Relaxed structures: La2Mn3RhP4

One point defect at a time was put into La2Mn3RhP4: P vacancy (next to 4 Mn); Rh-on-Mn antisite (site 3 of 3). The perfect cell has 30 atoms. Its lattice was held, and the atoms relaxed.

La2Mn3RhP4 (P-4m2), relaxed in r2SCAN:
{"group": "P-4m2", "cell": {"a": 3.931, "c": 10.707}, "sites": [["La", "2g", 0, 0.5, 0.7554], ["Mn", "1a", 0, 0, 0], ["Mn", "1b", 0.5, 0.5, 0], ["Mn", "1c", 0.5, 0.5, 0.5], ["P", "2g", 0, 0.5, 0.0924], ["P", "2g", 0, 0.5, 0.3918], ["Rh", "1d", 0, 0, 0.5]]}

La2Mn3RhP4 (P-4m2), relaxed in PBEsol:
{"group": "P-4m2", "cell": {"a": 3.927, "c": 10.259}, "sites": [["La", "2g", 0, 0.5, 0.7559], ["Mn", "1a", 0, 0, 0], ["Mn", "1b", 0.5, 0.5, 0], ["Mn", "1c", 0.5, 0.5, 0.5], ["P", "2g", 0, 0.5, 0.0972], ["P", "2g", 0, 0.5, 0.3864], ["Rh", "1d", 0, 0, 0.5]]}

A neutral P vacancy (next to 4 Mn) in La2Mn3RhP4 (P-4m2), 30-atom cell, spin-polarized, relaxed in r2SCAN:
29
Lattice="3.9306 3.9306 0 -3.9306 7.8612 0 0 0 10.7067" pbc="T T T"
Mn 1.957 5.895 0.007
Mn -1.957 9.828 0.007
P 1.965 3.931 1.305
P -1.956 7.849 1.29
P 1.956 7.873 1.29
La 0 1.965 2.679
La 0.001 5.894 2.679
La -0.001 9.828 2.679
P -1.961 3.931 4.006
P 1.965 3.931 4.005
P -1.969 7.861 4.006
Mn -1.965 5.896 5.35
Rh 0 7.861 5.345
Mn 1.947 1.967 5.358
Rh 0.002 3.936 5.364
Mn 1.984 5.894 5.358
Rh -0.002 11.787 5.364
P -0.003 5.899 6.709
P 0.003 9.823 6.709
P 0 1.965 6.765
La 1.965 3.931 7.991
La 1.966 7.849 7.992
La -1.966 7.873 7.992
P 0.015 5.866 9.374
P -0.015 9.856 9.374
Mn 0.005 0.089 10.654
Mn -0.005 3.841 10.654
Mn -1.965 5.896 10.675
Mn 0 7.861 10.659

A neutral P vacancy (next to 4 Mn) in La2Mn3RhP4 (P-4m2), 30-atom cell, spin-polarized, relaxed in PBEsol (doubtful):
29
Lattice="3.9268 3.9268 0 -3.9268 7.8536 0 0 0 10.2593" pbc="T T T"
Mn 1.874 1.994 0.002
Mn 2.053 5.86 0.002
P -1.956 7.852 1.007
P 1.956 7.856 1.007
P 1.963 3.927 1.127
La -0.006 5.895 2.503
La 0.006 9.812 2.503
La 0 1.963 2.552
P 1.963 3.927 3.967
P -1.959 7.846 3.966
P 1.959 7.861 3.966
Rh -0.002 3.931 5.125
Mn -1.963 5.89 5.14
Mn 1.958 5.89 5.105
Rh -3.925 7.849 5.125
Rh 0 7.854 5.137
Mn -1.958 9.817 5.105
P 0 1.963 6.303
P 0.007 5.889 6.292
P -0.007 9.818 6.292
La -1.951 3.915 7.742
La 1.963 3.927 7.713
La -1.976 7.865 7.742
P 0.034 5.859 9.24
P -0.034 9.848 9.24
Mn -1.963 5.89 10.238
Mn 0 7.854 10.241
Mn -0.028 0.108 10.251
Mn 0.028 3.819 10.251

A neutral Rh-on-Mn antisite (site 3 of 3) in La2Mn3RhP4 (P-4m2), 30-atom cell, spin-polarized, relaxed in r2SCAN:
{"group": "C222", "cell": {"a": 5.559, "b": 16.676, "c": 10.707}, "sites": [["La", "4k", 0.25, 0.25, 0.7492], ["La", "8l", 0.248, 0.4173, 0.2534], ["Mn", "2a", 0, 0, 0], ["Mn", "2b", 0, 0.5, 0], ["Mn", "4g", 0, 0.1673, 0], ["Mn", "4g", 0, 0.3329, 0], ["Mn", "4h", 0, 0.17, 0.5], ["P", "4k", 0.25, 0.25, 0.1229], ["P", "4k", 0.25, 0.25, 0.3726], ["P", "8l", 0.2453, 0.0853, 0.6195], ["P", "8l", 0.2493, 0.0835, 0.88], ["Rh", "2c", 0, 0.5, 0.5], ["Rh", "2d", 0, 0, 0.5], ["Rh", "4h", 0, 0.3331, 0.5]]}

A neutral Rh-on-Mn antisite (site 3 of 3) in La2Mn3RhP4 (P-4m2), 30-atom cell, spin-polarized, relaxed in PBEsol:
{"group": "C222", "cell": {"a": 5.553, "b": 16.66, "c": 10.259}, "sites": [["La", "4k", 0.25, 0.25, 0.7576], ["La", "8l", 0.2482, 0.4162, 0.2432], ["Mn", "2a", 0, 0, 0], ["Mn", "2b", 0, 0.5, 0], ["Mn", "4g", 0, 0.1668, 0], ["Mn", "4g", 0, 0.3337, 0], ["Mn", "4h", 0, 0.1678, 0.5], ["P", "4k", 0.25, 0.25, 0.0967], ["P", "4k", 0.25, 0.25, 0.3856], ["P", "8l", 0.2352, 0.0883, 0.6196], ["P", "8l", 0.2489, 0.0834, 0.903], ["Rh", "2c", 0, 0.5, 0.5], ["Rh", "2d", 0, 0, 0.5], ["Rh", "4h", 0, 0.3345, 0.5]]}
